Relaxed structures: Fm-3m Ag(111) on Pm-3m LuMg(111)

13 cells of Ag(111) on 4 of LuMg(111), with [4-1-3] along [10-1]; the film is strained by +0.8% and +0.8% in the plane and −0.4% along its normal. The learned potential PET-MAD placed the film on the substrate, for up to three pairs of terminations. DFT then relaxed up to 6 Å on each side of the interface, with the rest of the substrate held and the rest of the film rigid, and the same atoms of each slab alone.

The interface (Ag65Lu24Mg24), relaxed in r2SCAN+rVV10:
113
Lattice="10.4925 0 0 -5.2462 9.0868 0 0 0 36" pbc="T T F"
Mg 0.003 3.028 6.552
Mg 5.25 3.028 6.552
Mg -2.62 7.572 6.552
Mg 2.626 7.572 6.552
Lu 2.625 1.51 7.67
Lu 7.871 1.51 7.67
Lu 0.002 6.054 7.67
Lu 5.248 6.054 7.67
Mg 2.625 4.538 8.326
Mg 7.871 4.538 8.326
Mg 0.002 9.082 8.326
Mg 5.248 9.082 8.326
Lu 0 3.03 9.551
Lu 5.246 3.03 9.551
Lu -2.623 7.573 9.551
Lu 2.623 7.573 9.551
Mg 2.626 1.513 10.736
Mg 7.872 1.513 10.736
Mg 0.003 6.057 10.736
Mg 5.249 6.057 10.736
Lu 0 0 11.683
Lu 5.246 0 11.683
Lu -2.623 4.543 11.683
Lu 2.623 4.543 11.683
Mg 0 3.029 12.754
Mg 5.246 3.029 12.754
Mg -2.623 7.572 12.754
Mg 2.623 7.572 12.754
Lu 2.643 1.489 13.888
Lu 7.847 1.527 13.953
Lu -0.025 6.083 13.956
Lu 5.27 6.058 14.023
Mg 2.633 4.563 14.746
Mg -5.229 9.07 14.8
Mg -0.021 9.082 14.795
Mg -2.626 4.576 15.144
Lu 0.089 2.988 15.683
Lu 5.159 2.984 15.889
Lu 2.604 7.577 16.007
Lu -2.626 7.705 16.122
Mg 2.552 1.585 17.15
Mg 7.887 1.997 17.2
Mg -0.179 5.871 17.332
Mg 5.585 5.795 17.412
Lu 2.672 4.612 17.831
Lu 5.326 0.035 17.886
Lu 10.334 0.051 17.91
Ag 0.147 3.114 18.317
Ag 5.516 3.035 18.805
Ag 2.083 7.291 18.943
Ag -2.782 8.911 19.288
Lu -2.121 4.045 19.843
Ag 7.713 1.063 19.869
Ag 6.676 6.425 19.919
Ag -0.915 6.938 19.928
Ag 2.826 2.608 20.007
Ag 4.165 5.207 20.143
Ag 0.977 4.902 20.203
Ag 4.354 7.99 20.335
Ag 0.159 1.535 20.382
Ag 4.928 0.73 20.454
Ag 6.94 4.527 22.347
Ag -2.67 7.29 22.334
Ag 8.963 2.446 22.399
Ag 1.295 3.137 22.439
Ag 4.129 3.697 22.438
Ag -0.737 5.204 22.409
Ag 2.212 5.951 22.404
Ag 0.131 7.951 22.436
Ag 3.193 0.972 22.484
Ag 6.242 1.809 22.481
Ag 4.999 6.505 22.533
Ag 2.848 8.752 22.461
Ag 0.49 0.149 22.569
Ag 6.567 0.049 24.787
Ag 9.392 0.748 24.787
Ag 1.724 1.447 24.787
Ag 4.549 2.146 24.787
Ag 7.374 2.845 24.787
Ag -0.293 3.544 24.787
Ag 2.531 4.243 24.787
Ag 5.356 4.942 24.787
Ag -2.311 5.641 24.787
Ag 0.514 6.34 24.787
Ag 3.339 7.039 24.787
Ag -4.329 7.738 24.787
Ag -1.504 8.437 24.787
Ag 4.957 0.514 27.124
Ag 7.782 1.213 27.124
Ag 0.114 1.912 27.124
Ag 2.939 2.611 27.124
Ag 5.764 3.31 27.124
Ag -1.904 4.009 27.124
Ag 0.921 4.708 27.124
Ag 3.746 5.407 27.124
Ag 6.571 6.106 27.124
Ag -1.097 6.805 27.124
Ag 1.728 7.504 27.124
Ag 4.553 8.203 27.124
Ag -3.114 8.902 27.124
Ag 0.516 0.282 29.468
Ag 3.341 0.982 29.468
Ag 6.165 1.681 29.468
Ag 8.99 2.379 29.468
Ag 1.323 3.078 29.468
Ag 4.148 3.777 29.468
Ag 6.973 4.476 29.468
Ag -0.695 5.175 29.468
Ag 2.13 5.874 29.468
Ag 4.955 6.573 29.468
Ag -2.713 7.272 29.468
Ag 0.112 7.971 29.468
Ag 2.937 8.67 29.468

The strained slab of Fm-3m Ag(111) alone (Ag65), relaxed in r2SCAN+rVV10:
65
Lattice="10.4925 0 0 -5.2462 9.0868 0 0 0 22.4" pbc="T T F"
Ag 4.929 0.54 6.551
Ag 7.753 1.24 6.554
Ag 0.085 1.938 6.553
Ag 2.91 2.637 6.553
Ag 5.735 3.336 6.554
Ag -1.932 4.036 6.553
Ag 0.893 4.734 6.552
Ag 3.718 5.433 6.552
Ag 6.543 6.133 6.554
Ag -1.125 6.832 6.554
Ag 1.7 7.53 6.553
Ag 4.524 8.229 6.552
Ag -3.142 8.929 6.553
Ag 0.485 0.299 8.877
Ag 3.31 0.999 8.877
Ag 6.135 1.698 8.878
Ag 8.96 2.397 8.877
Ag 1.292 3.096 8.877
Ag 4.117 3.795 8.877
Ag 6.943 4.494 8.877
Ag -0.724 5.193 8.877
Ag 2.1 5.891 8.877
Ag 4.924 6.591 8.877
Ag -2.743 7.29 8.877
Ag 0.082 7.99 8.877
Ag 2.907 8.687 8.877
Ag 6.539 0.062 11.201
Ag 9.364 0.761 11.201
Ag 1.696 1.46 11.201
Ag 4.521 2.159 11.201
Ag 7.346 2.858 11.201
Ag -0.322 3.557 11.201
Ag 2.503 4.256 11.201
Ag 5.328 4.955 11.201
Ag -2.34 5.654 11.201
Ag 0.485 6.353 11.201
Ag 3.31 7.052 11.201
Ag -4.357 7.751 11.201
Ag -1.532 8.45 11.201
Ag 4.928 0.527 13.537
Ag 7.753 1.226 13.537
Ag 0.086 1.925 13.537
Ag 2.911 2.624 13.537
Ag 5.736 3.323 13.537
Ag -1.932 4.022 13.537
Ag 0.893 4.721 13.537
Ag 3.718 5.42 13.537
Ag 6.543 6.119 13.537
Ag -1.125 6.818 13.537
Ag 1.7 7.517 13.537
Ag 4.525 8.216 13.537
Ag -3.143 8.915 13.537
Ag 0.487 0.296 15.881
Ag 3.312 0.995 15.881
Ag 6.137 1.694 15.881
Ag 8.962 2.393 15.881
Ag 1.294 3.092 15.881
Ag 4.119 3.791 15.881
Ag 6.944 4.49 15.881
Ag -0.723 5.189 15.881
Ag 2.102 5.888 15.881
Ag 4.926 6.587 15.881
Ag -2.741 7.286 15.881
Ag 0.084 7.985 15.881
Ag 2.909 8.684 15.881

The interface (Ag65Lu24Mg24), relaxed in r2SCAN+rVV10:
113
Lattice="10.4925 0 0 -5.2462 9.0868 0 0 0 35.84" pbc="T T F"
Lu 0.001 0.002 6.587
Lu 5.247 0.002 6.587
Lu -2.622 4.545 6.587
Lu 2.624 4.545 6.587
Mg 0.002 3.03 7.609
Mg 5.248 3.03 7.609
Mg -2.622 7.573 7.609
Mg 2.625 7.573 7.609
Lu 2.627 1.516 8.551
Lu 7.873 1.516 8.551
Lu 0.004 6.059 8.551
Lu 5.25 6.059 8.551
Mg 0.003 0 9.69
Mg 5.249 0 9.69
Mg -2.62 4.543 9.69
Mg 2.626 4.543 9.69
Lu -0.002 3.029 10.775
Lu 5.245 3.029 10.775
Lu -2.625 7.573 10.775
Lu 2.621 7.573 10.775
Mg 2.623 1.514 11.798
Mg 7.869 1.514 11.798
Mg 0 6.058 11.798
Mg 5.246 6.058 11.798
Lu 0 0 12.869
Lu 5.246 0 12.869
Lu -2.623 4.543 12.869
Lu 2.623 4.543 12.869
Mg 5.248 3.031 13.817
Mg 0.024 2.999 14.001
Mg -2.646 7.571 13.997
Mg 2.649 7.594 13.997
Lu 2.693 1.517 14.922
Lu 7.838 1.563 14.921
Lu 0.011 6.046 14.893
Lu 5.227 5.998 14.919
Mg -5.224 9.082 15.958
Mg 2.538 4.498 16.265
Mg -2.584 4.639 16.283
Mg 0.107 8.999 16.282
Lu 5.261 3.014 16.905
Lu -0.145 2.901 17.277
Lu 2.844 7.487 17.277
Lu -2.641 7.773 17.284
Mg 0.015 6.065 17.827
Mg 7.602 1.437 17.991
Mg 2.695 1.79 17.989
Mg 5.452 5.851 17.995
Ag 0.004 0.016 18.691
Ag 5.208 1.372 19.565
Ag 6.692 3.837 19.566
Ag 3.823 3.888 19.555
Ag -1.146 4.761 19.855
Ag 1.699 5.711 19.866
Ag -0.548 7.701 19.872
Ag 2.19 8.597 19.943
Ag 1.111 2.888 19.955
Ag -3.298 6.683 19.952
Ag 2.472 0.329 20.081
Ag 8.976 1.979 20.081
Ag 4.302 6.794 20.08
Ag 3.994 1.902 22.121
Ag 6.864 2.51 22.122
Ag 4.909 4.699 22.112
Ag 0.012 6.066 22.212
Ag 8.888 0.401 22.292
Ag 1.164 1.213 22.298
Ag -0.746 3.311 22.322
Ag 2.112 4.028 22.257
Ag -2.806 5.266 22.258
Ag 2.776 6.79 22.319
Ag 5.727 7.5 22.299
Ag -1.997 8.094 22.322
Ag 0.731 8.91 22.261
Ag 4.462 0.242 24.583
Ag 7.287 0.941 24.583
Ag -0.38 1.641 24.583
Ag 2.445 2.34 24.583
Ag 5.269 3.038 24.583
Ag 8.094 3.737 24.583
Ag 0.427 4.436 24.583
Ag 3.252 5.135 24.583
Ag 6.076 5.834 24.583
Ag -1.591 6.533 24.583
Ag 1.234 7.232 24.583
Ag 4.059 7.931 24.583
Ag -3.609 8.63 24.583
Ag 0.027 0.009 26.919
Ag 2.852 0.708 26.919
Ag 5.677 1.407 26.919
Ag 8.502 2.106 26.919
Ag 0.834 2.805 26.919
Ag 3.659 3.504 26.919
Ag 6.484 4.203 26.919
Ag -1.184 4.902 26.919
Ag 1.641 5.601 26.919
Ag 4.466 6.3 26.919
Ag -3.201 6.999 26.919
Ag -0.376 7.697 26.919
Ag 2.448 8.396 26.919
Ag 8.903 0.476 29.264
Ag 1.236 1.175 29.264
Ag 4.061 1.874 29.264
Ag 6.886 2.573 29.264
Ag -0.782 3.272 29.264
Ag 2.043 3.971 29.264
Ag 4.868 4.67 29.264
Ag -2.8 5.369 29.264
Ag 0.025 6.068 29.264
Ag 2.85 6.767 29.264
Ag 5.675 7.466 29.264
Ag -1.993 8.165 29.264
Ag 0.832 8.864 29.264
